Relaxed surfaces of CdClBr (R3m)

Miller indices refer to the conventional cell with roughly a = 3.9 Å, c = 17.9 Å. A slab's termination, or an adsorbate's site, needn't be the most stable one. Unless it was free, the lattice is the bulk crystal's, which may come from another functional.

A (0001) slab (3 Br, 3 Cd and 3 Cl atoms), relaxed in r2SCAN+rVV10 with the first 3 atoms held:
9
Lattice="3.9099 0 0 -1.955 3.3861 0 0 0 29.4775" pbc="T T F"
Cl 0 2.257 13.24
Cd 1.955 1.129 14.646
Br 0 0 16.238
Cl 0 0 7.171
Cd 0 2.257 8.578
Br 1.955 1.129 10.174
Cl 1.955 1.129 19.313
Cd 0 0 20.716
Br 0 2.257 22.315

A (11-20) slab (9 Br, 9 Cd and 9 Cl atoms), relaxed in r2SCAN+rVV10:
27
Lattice="6.7722 0 0 2.2574 6.0498 0 0 0 30.0196" pbc="T T F"
Br 2.116 1.098 6.8
Cl 7.019 4.614 7.242
Cd 2.259 5.941 7.528
Cd 5.649 6.024 9.002
Br 5.574 1.674 9.145
Cl 3.462 4.561 9.362
Br 2.237 1.608 10.997
Cl 6.785 4.732 11.111
Cd 6.75 0.077 11.162
Cd 3.361 0.099 13.032
Br 5.616 1.706 13.054
Cl 3.377 4.727 13.1
Cd 6.746 0.112 15.01
Br 2.241 1.689 15.01
Cl 6.752 4.761 15.01
Cl 3.377 4.727 16.92
Cd 3.361 0.099 16.988
Br 5.616 1.706 16.966
Cd 6.75 0.077 18.857
Cl 6.785 4.732 18.909
Br 2.237 1.608 19.022
Cl 3.462 4.561 20.657
Br 5.574 1.674 20.875
Cd 5.649 6.024 21.018
Cd 2.259 5.941 22.492
Cl 7.019 4.614 22.778
Br 2.116 1.098 23.22

A (1 0 -1 10) slab (10 Br, 10 Cd and 10 Cl atoms), relaxed in r2SCAN+rVV10 with the first 14 atoms held:
30
Lattice="3.9099 0 0 0 12.8061 0 0 0 30.3526" pbc="T T F"
Br 1.955 2.615 11.989
Cl 0 9.031 11.965
Cd 0 0.868 12.859
Br 0 5.6 13.589
Cl 1.955 12.015 13.565
Cd 1.955 3.853 14.458
Cl 0 2.194 15.164
Br 1.955 8.584 15.188
Cd 0 6.837 16.058
Cl 1.955 5.178 16.764
Br 0 11.568 16.788
Cd 1.955 9.822 17.658
Br 1.955 1.747 18.388
Cl 0 8.163 18.364
Br 0 6.238 7.287
Cd 1.955 4.57 8.442
Cl 0 2.987 8.686
Br 1.955 9.425 8.756
Cd 0 7.706 9.644
Br 0 12.417 10.383
Cl 1.955 6.126 10.523
Cd 1.955 10.681 11.264
Cd 0 12.8 19.267
Br 0 4.742 19.884
Cl 1.955 11.142 19.966
Cd 1.955 2.993 20.846
Cl 0 1.336 21.557
Cd 0 6.057 22.231
Br 1.955 7.838 22.196
Cl 1.955 4.353 23.075

A (01-18) slab (9 Br, 9 Cd and 9 Cl atoms), relaxed in r2SCAN+rVV10 with the first 15 atoms held:
27
Lattice="3.9099 0 0 0 10.8689 0 0 0 33.205" pbc="T T F"
Cl 1.955 5.014 12.844
Cd 1.955 7.672 12.756
Br 1.955 10.434 12.822
Cd 0 4.859 14.64
Cl 0 2.201 14.729
Br 0 7.621 14.707
Cd 1.955 2.046 16.525
Br 1.955 4.808 16.591
Cl 1.955 10.257 16.614
Cd 0 10.102 18.41
Br 0 1.995 18.476
Cl 0 7.444 18.499
Cd 1.955 7.289 20.295
Cl 1.955 4.631 20.383
Br 1.955 10.051 20.361
Cl 0 2.676 7.257
Cd 1.955 2.19 8.773
Cl 1.955 10.454 9.078
Br 0 2.377 10.791
Cd 0 10.478 10.877
Cl 0 7.794 10.972
Cl 0 1.855 22.012
Cd 0 4.455 22.183
Br 0 7.207 22.277
Cd 1.955 1.494 23.836
Br 1.955 4.213 24.165
Br 0 0.383 25.231
